Relaxed structures from a DFT study of cyclo[CH2CH2CH2CH2CHCH] adsorbed on Mo(111)

They can include metastable forms and reference structures, such as a clean host or a free molecule. Learned potentials proposed many of the starting structures, and made any amorphous part.

A slab (C6H10Mo84), relaxed in rev-vdW-DF2 with the first 42 atoms held:
100
Lattice="11.7814 0 0 -5.8907 10.203 0 0 0 27.5" pbc="T T F"
Mo 9.257 0.486 6
Mo 1.683 1.943 6
Mo 5.891 3.401 6
Mo -1.683 4.859 6
Mo 2.525 6.316 6
Mo 6.732 7.774 6
Mo -0.841 9.231 6
Mo 6.732 0.972 6.909
Mo -0.841 2.429 6.909
Mo 3.366 3.887 6.909
Mo 7.574 5.344 6.909
Mo 0 6.802 6.909
Mo 4.208 8.26 6.909
Mo -3.366 9.717 6.909
Mo 0 0 7.818
Mo 4.208 1.458 7.818
Mo 8.415 2.915 7.818
Mo 0.842 4.373 7.818
Mo 5.049 5.83 7.818
Mo -2.525 7.288 7.818
Mo 1.683 8.745 7.818
Mo 9.257 0.486 8.727
Mo 1.683 1.943 8.727
Mo 5.891 3.401 8.727
Mo -1.683 4.859 8.727
Mo 2.525 6.316 8.727
Mo 6.732 7.774 8.727
Mo -0.841 9.231 8.727
Mo 6.732 0.972 9.636
Mo -0.841 2.429 9.636
Mo 3.366 3.887 9.636
Mo 7.574 5.344 9.636
Mo 0 6.802 9.636
Mo 4.208 8.26 9.636
Mo -3.366 9.717 9.636
Mo 0 0 10.545
Mo 4.208 1.458 10.545
Mo 8.415 2.915 10.545
Mo 0.842 4.373 10.545
Mo 5.049 5.83 10.545
Mo -2.525 7.288 10.545
Mo 1.683 8.745 10.545
Mo 9.257 0.489 11.459
Mo 1.686 1.94 11.469
Mo 5.888 3.398 11.47
Mo -1.684 4.861 11.46
Mo 2.527 6.318 11.464
Mo 6.737 7.778 11.47
Mo -0.845 9.232 11.468
Mo 6.721 0.968 12.391
Mo -0.84 2.42 12.388
Mo 3.365 3.877 12.396
Mo 7.576 5.345 12.392
Mo -0.001 6.801 12.393
Mo 4.213 8.259 12.391
Mo -3.363 9.719 12.385
Mo 0.019 0.002 13.301
Mo 4.175 1.421 13.313
Mo 8.407 2.915 13.285
Mo 0.839 4.376 13.289
Mo 5.044 5.827 13.294
Mo -2.532 7.307 13.3
Mo 1.684 8.744 13.29
Mo 9.252 0.495 14.25
Mo 1.682 1.941 14.255
Mo 5.873 3.385 14.275
Mo -1.683 4.852 14.252
Mo 2.527 6.328 14.275
Mo 6.732 7.781 14.252
Mo -0.85 9.23 14.255
Mo 6.728 0.965 15.016
Mo -0.847 2.427 15.013
Mo 3.355 3.887 15.022
Mo 7.578 5.35 15.022
Mo -0.006 6.807 15.017
Mo 4.219 8.272 15.028
Mo -3.408 9.669 15.204
Mo 8.41 2.91 15.737
Mo 0.826 4.393 15.734
Mo 5.044 5.818 15.736
Mo 1.701 8.755 15.736
Mo 11.713 0.018 15.805
Mo 4.263 1.53 15.814
Mo -2.506 7.225 15.8
H 4.92 0.355 17.443
C -3.226 8.749 17.358
C -4.347 9.724 17.356
H 3.028 2.017 17.455
H -3.653 7.701 17.504
H 6.455 9.156 17.505
H 0.899 1.415 18.223
H -1.266 8.371 18.234
C 4.22 0.288 18.334
C 3.054 1.304 18.338
C 1.676 0.645 18.379
C -2.135 9.037 18.385
H 4.906 0.497 19.17
H 3.165 2.003 19.181
H 1.504 0.234 19.394
H -2.522 8.816 19.4

A slab (C6H10Mo84), relaxed in rev-vdW-DF2 with the first 42 atoms held:
100
Lattice="11.7814 0 0 -5.8907 10.203 0 0 0 27.5" pbc="T T F"
Mo 9.257 0.486 6
Mo 1.683 1.943 6
Mo 5.891 3.401 6
Mo -1.683 4.859 6
Mo 2.525 6.316 6
Mo 6.732 7.774 6
Mo -0.841 9.231 6
Mo 6.732 0.972 6.909
Mo -0.841 2.429 6.909
Mo 3.366 3.887 6.909
Mo 7.574 5.344 6.909
Mo 0 6.802 6.909
Mo 4.208 8.26 6.909
Mo -3.366 9.717 6.909
Mo 0 0 7.818
Mo 4.208 1.458 7.818
Mo 8.415 2.915 7.818
Mo 0.842 4.373 7.818
Mo 5.049 5.83 7.818
Mo -2.525 7.288 7.818
Mo 1.683 8.745 7.818
Mo 9.257 0.486 8.727
Mo 1.683 1.943 8.727
Mo 5.891 3.401 8.727
Mo -1.683 4.859 8.727
Mo 2.525 6.316 8.727
Mo 6.732 7.774 8.727
Mo -0.841 9.231 8.727
Mo 6.732 0.972 9.636
Mo -0.841 2.429 9.636
Mo 3.366 3.887 9.636
Mo 7.574 5.344 9.636
Mo 0 6.802 9.636
Mo 4.208 8.26 9.636
Mo -3.366 9.717 9.636
Mo 0 0 10.545
Mo 4.208 1.458 10.545
Mo 8.415 2.915 10.545
Mo 0.842 4.373 10.545
Mo 5.049 5.83 10.545
Mo -2.525 7.288 10.545
Mo 1.683 8.745 10.545
Mo 9.26 0.489 11.471
Mo 1.68 1.946 11.464
Mo 5.892 3.404 11.461
Mo -1.681 4.855 11.471
Mo 2.522 6.315 11.47
Mo 6.731 7.777 11.461
Mo -0.84 9.232 11.464
Mo 6.736 0.972 12.391
Mo -0.843 2.432 12.376
Mo 3.357 3.886 12.389
Mo 7.576 5.335 12.394
Mo -0.001 6.792 12.4
Mo 4.211 8.261 12.395
Mo -3.368 9.714 12.389
Mo -0.008 0.023 13.303
Mo 4.211 1.453 13.291
Mo 8.43 2.913 13.303
Mo 0.81 4.342 13.314
Mo 5.042 5.833 13.285
Mo -2.53 7.291 13.291
Mo 1.678 8.743 13.293
Mo 1.683 1.94 14.233
Mo 9.259 0.493 14.257
Mo 5.878 3.411 14.256
Mo -1.694 4.853 14.26
Mo 2.514 6.315 14.286
Mo 6.726 7.774 14.258
Mo -0.847 9.232 14.279
Mo 6.74 0.983 15.024
Mo 3.36 3.875 15.013
Mo 7.565 5.34 15.017
Mo -0.014 6.792 15.027
Mo 4.219 8.275 15.031
Mo -3.381 9.725 15.021
Mo -0.869 2.379 15.177
Mo 4.217 1.46 15.74
Mo 5.038 5.829 15.736
Mo -2.545 7.303 15.735
Mo 1.675 8.733 15.735
Mo 8.352 2.905 15.816
Mo 0.908 4.44 15.783
Mo 5.928 10.134 15.809
C -0.53 1.696 17.343
C 9.937 2.385 17.334
H 9.116 1.612 17.41
H 1.284 2.942 17.421
H 11.106 0.622 17.687
H 8.953 4.293 17.814
H -0.43 4.853 17.846
C 0.615 2.357 18.115
C 9.662 3.559 18.274
H 1.308 1.579 18.477
C -0.856 4.288 18.713
H 9.142 3.175 19.172
C 0.17 3.289 19.24
H -1.102 5.056 19.463
H 1.048 3.811 19.653
H -0.278 2.704 20.063

A slab (C6H10Mo84), relaxed in rev-vdW-DF2 with the first 42 atoms held:
100
Lattice="11.7814 0 0 -5.8907 10.203 0 0 0 27.5" pbc="T T F"
Mo 9.257 0.486 6
Mo 1.683 1.943 6
Mo 5.891 3.401 6
Mo -1.683 4.859 6
Mo 2.525 6.316 6
Mo 6.732 7.774 6
Mo -0.841 9.231 6
Mo 6.732 0.972 6.909
Mo -0.841 2.429 6.909
Mo 3.366 3.887 6.909
Mo 7.574 5.344 6.909
Mo 0 6.802 6.909
Mo 4.208 8.26 6.909
Mo -3.366 9.717 6.909
Mo 0 0 7.818
Mo 4.208 1.458 7.818
Mo 8.415 2.915 7.818
Mo 0.842 4.373 7.818
Mo 5.049 5.83 7.818
Mo -2.525 7.288 7.818
Mo 1.683 8.745 7.818
Mo 9.257 0.486 8.727
Mo 1.683 1.943 8.727
Mo 5.891 3.401 8.727
Mo -1.683 4.859 8.727
Mo 2.525 6.316 8.727
Mo 6.732 7.774 8.727
Mo -0.841 9.231 8.727
Mo 6.732 0.972 9.636
Mo -0.841 2.429 9.636
Mo 3.366 3.887 9.636
Mo 7.574 5.344 9.636
Mo 0 6.802 9.636
Mo 4.208 8.26 9.636
Mo -3.366 9.717 9.636
Mo 0 0 10.545
Mo 4.208 1.458 10.545
Mo 8.415 2.915 10.545
Mo 0.842 4.373 10.545
Mo 5.049 5.83 10.545
Mo -2.525 7.288 10.545
Mo 1.683 8.745 10.545
Mo 9.259 0.488 11.465
Mo 1.686 1.947 11.47
Mo 5.887 3.403 11.466
Mo -1.683 4.86 11.46
Mo 2.528 6.314 11.468
Mo 6.729 7.772 11.471
Mo -0.843 9.233 11.461
Mo 6.731 0.969 12.393
Mo -0.836 2.431 12.395
Mo 3.366 3.886 12.373
Mo 7.564 5.343 12.393
Mo 0 6.792 12.389
Mo 4.208 8.252 12.398
Mo -3.364 9.719 12.396
Mo 4.199 1.475 13.3
Mo 8.416 2.911 13.291
Mo 0.857 4.372 13.301
Mo 5.019 5.798 13.316
Mo -2.533 7.288 13.286
Mo 1.678 8.75 13.29
Mo 5.887 10.201 13.295
Mo 5.888 3.395 14.247
Mo 2.514 6.319 14.249
Mo 9.258 0.492 14.282
Mo 1.684 1.95 14.264
Mo -1.699 4.865 14.261
Mo 6.721 7.768 14.288
Mo -0.842 9.225 14.261
Mo 6.72 0.974 15.02
Mo -0.832 2.443 15.032
Mo 7.559 5.333 15.019
Mo -0.008 6.793 15.015
Mo 4.194 8.251 15.025
Mo -3.356 9.728 15.03
Mo 3.326 3.841 15.166
Mo 8.423 2.92 15.741
Mo -2.531 7.28 15.737
Mo 1.668 8.758 15.737
Mo 5.885 10.193 15.737
Mo 4.229 1.397 15.806
Mo 0.769 4.39 15.808
Mo 5.096 5.895 15.778
C 3.631 3.063 17.316
C 2.497 4.033 17.312
H 3.236 2.033 17.595
H 1.539 3.482 17.589
H 5.308 4.356 17.808
H 3.513 5.891 17.805
H 5.561 2.688 18.25
C 4.781 3.469 18.23
C 2.715 5.236 18.224
H 1.823 5.885 18.238
C 4.277 3.783 19.648
C 3.094 4.787 19.645
H 3.967 2.837 20.119
H 2.206 4.325 20.107
H 5.114 4.171 20.25
H 3.335 5.673 20.252

A slab (C6H10Mo84), relaxed in rev-vdW-DF2 with the first 42 atoms held:
100
Lattice="11.7814 0 0 -5.8907 10.203 0 0 0 27.5" pbc="T T F"
Mo 9.257 0.486 6
Mo 1.683 1.943 6
Mo 5.891 3.401 6
Mo -1.683 4.859 6
Mo 2.525 6.316 6
Mo 6.732 7.774 6
Mo -0.841 9.231 6
Mo 6.732 0.972 6.909
Mo -0.841 2.429 6.909
Mo 3.366 3.887 6.909
Mo 7.574 5.344 6.909
Mo 0 6.802 6.909
Mo 4.208 8.26 6.909
Mo -3.366 9.717 6.909
Mo 0 0 7.818
Mo 4.208 1.458 7.818
Mo 8.415 2.915 7.818
Mo 0.842 4.373 7.818
Mo 5.049 5.83 7.818
Mo -2.525 7.288 7.818
Mo 1.683 8.745 7.818
Mo 9.257 0.486 8.727
Mo 1.683 1.943 8.727
Mo 5.891 3.401 8.727
Mo -1.683 4.859 8.727
Mo 2.525 6.316 8.727
Mo 6.732 7.774 8.727
Mo -0.841 9.231 8.727
Mo 6.732 0.972 9.636
Mo -0.841 2.429 9.636
Mo 3.366 3.887 9.636
Mo 7.574 5.344 9.636
Mo 0 6.802 9.636
Mo 4.208 8.26 9.636
Mo -3.366 9.717 9.636
Mo 0 0 10.545
Mo 4.208 1.458 10.545
Mo 8.415 2.915 10.545
Mo 0.842 4.373 10.545
Mo 5.049 5.83 10.545
Mo -2.525 7.288 10.545
Mo 1.683 8.745 10.545
Mo 9.253 0.49 11.462
Mo 1.678 1.945 11.468
Mo 5.892 3.4 11.468
Mo -1.686 4.856 11.465
Mo 2.527 6.317 11.463
Mo 6.733 7.773 11.464
Mo -0.845 9.231 11.466
Mo 6.727 0.97 12.394
Mo -0.848 2.428 12.389
Mo 3.357 3.882 12.399
Mo 7.571 5.335 12.393
Mo -0.004 6.792 12.391
Mo 4.209 8.263 12.387
Mo -3.377 9.717 12.4
Mo 11.761 0.013 13.278
Mo 4.201 1.454 13.291
Mo 8.442 2.91 13.318
Mo 0.82 4.367 13.279
Mo 5.043 5.832 13.289
Mo -2.529 7.293 13.294
Mo 1.672 8.737 13.292
Mo 9.253 0.484 14.243
Mo 1.657 1.944 14.244
Mo 5.891 3.403 14.278
Mo -1.684 4.853 14.257
Mo 2.521 6.316 14.251
Mo 6.725 7.772 14.259
Mo -0.85 9.23 14.278
Mo 6.736 0.959 15.019
Mo 3.342 3.882 15.014
Mo 7.57 5.348 15.022
Mo -0.006 6.774 15.022
Mo 4.213 8.282 15.019
Mo -3.395 9.723 15.031
Mo -0.788 2.411 15.176
Mo 4.207 1.454 15.73
Mo 5.041 5.829 15.733
Mo -2.541 7.287 15.74
Mo 1.669 8.732 15.736
Mo 8.308 2.928 15.759
Mo 0.791 4.401 15.829
Mo 5.824 10.189 15.835
C -0.639 1.638 17.437
H 1.014 0.061 17.529
C -0.192 3.085 17.453
H 1.9 4.045 17.47
H 10.096 1.54 17.761
H 2.539 1.843 17.778
H -0.995 3.733 17.831
C 1.133 3.451 18.125
C 0.217 0.61 18.181
C 1.988 2.291 18.635
H 5.461 10.021 18.593
H 0.927 4.162 18.942
C 1.127 1.206 19.261
H 2.746 2.673 19.336
H 1.756 0.411 19.694
H 0.505 1.62 20.074

A slab (C6H10Mo84), relaxed in rev-vdW-DF2 with the first 42 atoms held:
100
Lattice="11.7814 0 0 -5.8907 10.203 0 0 0 27.5" pbc="T T F"
Mo 9.257 0.486 6
Mo 1.683 1.943 6
Mo 5.891 3.401 6
Mo -1.683 4.859 6
Mo 2.525 6.316 6
Mo 6.732 7.774 6
Mo -0.841 9.231 6
Mo 6.732 0.972 6.909
Mo -0.841 2.429 6.909
Mo 3.366 3.887 6.909
Mo 7.574 5.344 6.909
Mo 0 6.802 6.909
Mo 4.208 8.26 6.909
Mo -3.366 9.717 6.909
Mo 0 0 7.818
Mo 4.208 1.458 7.818
Mo 8.415 2.915 7.818
Mo 0.842 4.373 7.818
Mo 5.049 5.83 7.818
Mo -2.525 7.288 7.818
Mo 1.683 8.745 7.818
Mo 9.257 0.486 8.727
Mo 1.683 1.943 8.727
Mo 5.891 3.401 8.727
Mo -1.683 4.859 8.727
Mo 2.525 6.316 8.727
Mo 6.732 7.774 8.727
Mo -0.841 9.231 8.727
Mo 6.732 0.972 9.636
Mo -0.841 2.429 9.636
Mo 3.366 3.887 9.636
Mo 7.574 5.344 9.636
Mo 0 6.802 9.636
Mo 4.208 8.26 9.636
Mo -3.366 9.717 9.636
Mo 0 0 10.545
Mo 4.208 1.458 10.545
Mo 8.415 2.915 10.545
Mo 0.842 4.373 10.545
Mo 5.049 5.83 10.545
Mo -2.525 7.288 10.545
Mo 1.683 8.745 10.545
Mo 9.259 0.488 11.464
Mo 1.688 1.948 11.47
Mo 5.887 3.402 11.468
Mo -1.683 4.861 11.459
Mo 2.528 6.313 11.469
Mo 6.729 7.771 11.47
Mo -0.843 9.233 11.46
Mo 6.731 0.971 12.393
Mo -0.836 2.429 12.391
Mo 3.369 3.889 12.385
Mo 7.562 5.341 12.391
Mo 0.002 6.793 12.388
Mo 4.206 8.25 12.396
Mo -3.364 9.717 12.392
Mo 4.2 1.477 13.3
Mo 8.416 2.914 13.29
Mo 0.86 4.375 13.3
Mo 5.016 5.794 13.313
Mo -2.533 7.287 13.285
Mo 1.681 8.749 13.289
Mo 5.885 10.199 13.294
Mo -1.688 4.867 14.25
Mo 9.259 0.498 14.275
Mo 1.682 1.95 14.251
Mo 5.882 3.4 14.255
Mo 2.523 6.314 14.255
Mo 6.715 7.758 14.275
Mo -0.842 9.225 14.253
Mo 6.726 0.977 15.017
Mo -0.83 2.441 15.028
Mo 7.57 5.338 15.016
Mo -0.005 6.8 15.013
Mo 4.196 8.26 15.021
Mo -3.362 9.722 15.023
Mo 3.324 3.838 15.203
Mo 8.433 2.925 15.736
Mo -2.53 7.282 15.737
Mo 1.668 8.766 15.734
Mo 5.885 10.191 15.736
Mo 4.226 1.395 15.8
Mo 0.773 4.391 15.804
Mo 5.104 5.903 15.814
C 3.506 2.919 17.357
C 2.384 3.893 17.355
H 5.761 4.729 17.442
H 3.081 1.871 17.504
H 1.406 3.324 17.505
H 3.866 6.391 17.451
H 5.466 2.544 18.234
H 1.738 5.787 18.219
C 5.06 4.664 18.332
C 3.893 5.678 18.334
C 4.597 3.209 18.384
C 2.515 5.018 18.377
H 5.745 4.875 19.168
H 4.003 6.379 19.176
H 4.209 2.989 19.399
H 2.344 4.608 19.392
